Relaxed structures from a DFT study of these cases:
- bulk wurtzite Zn0.67Mg0.33O; ordered alloy with zigzag chains of the rarer cation, stress-free
- bulk rock-salt TaN; stress-free
- a shorted capacitor of wurtzite Zn0.67Mg0.33O (0001) between N-ended TaN(111) electrodes; 8 cation planes thick, ordered alloy with zigzag chains of the rarer cation, rock-salt TaN strained to fit the film, abrupt single-domain model

They can include metastable forms, forms that only their symmetry keeps from distorting, and reference structures, such as a clean host or a free molecule. Many lattices were held, and may come from another functional. Learned potentials proposed many of the starting structures, and made any amorphous part.

A periodic stack of film and electrode (8 Mg, 12 N, 24 O, 9 Ta and 16 Zn atoms), relaxed in r2SCAN+rVV10 with its third lattice vector free:
69
Lattice="5.6074 0 0 -2.8037 4.8578 0 1.6604 -0.0621 29.8593" pbc="T T T"
Zn 2.896 1.82 0.006
Zn 0.124 2.984 0.072
O 5.547 0.001 1.933
O 2.806 1.658 1.975
O -0.005 3.215 2.011
Mg 1.84 0.014 2.504
Zn 4.655 1.606 2.642
Zn 1.861 3.252 2.643
O 1.812 0.022 4.493
O 4.638 1.626 4.599
O 1.835 3.267 4.599
Mg 5.581 0.019 5.195
Zn 2.753 1.621 5.174
Zn -0.054 3.278 5.169
O 2.76 1.631 7.147
O -0.046 3.278 7.145
O 5.59 0.024 7.154
Mg 1.838 0.028 7.786
Zn 4.637 1.647 7.756
Zn 1.831 3.261 7.757
O 1.798 0.016 9.743
O 4.614 1.631 9.732
O 1.812 3.261 9.733
Mg 5.54 0.019 10.355
Zn 2.743 1.637 10.353
Zn -0.06 3.252 10.352
O 5.563 0.003 12.319
O 2.742 1.615 12.326
O -0.061 3.251 12.326
Zn 4.617 1.622 12.932
Zn 1.813 3.241 12.935
Mg 1.814 0.004 12.953
O 1.785 -0.004 14.919
O 4.606 1.606 14.905
O 1.801 3.239 14.91
Mg 5.525 -0.005 15.533
Zn 2.738 1.619 15.526
Zn -0.072 3.228 15.522
O 5.556 -0.013 17.498
O 2.763 1.604 17.497
O -0.057 3.222 17.496
Mg 1.826 -0.012 18.09
Zn 1.807 3.213 18.128
Zn 4.628 1.611 18.171
N 1.821 3.186 20.134
N 1.785 0.002 20.17
N 4.616 1.578 20.181
Ta 2.754 4.702 20.952
Ta 2.789 1.567 21.183
Ta -0.139 3.189 21.302
N 3.767 -0.041 22.274
N 3.482 3.352 22.417
N 0.933 1.584 22.462
Ta 4.506 1.606 23.501
Ta -0.899 4.795 23.623
Ta 1.523 3.398 23.745
N 5.607 -0.023 24.716
N 2.569 1.723 24.744
N -0.205 3.084 24.883
Ta 0.868 1.447 26.133
Ta 3.692 2.977 26.06
N 4.528 1.441 27.004
N 1.715 3.136 27.011
N -1.06 4.759 27.016
Ta 0.832 4.66 27.824
O 2.715 1.34 29.324
O -0.07 3.373 29.304
O 2.333 4.766 29.302
Mg 4.25 4.79 29.814
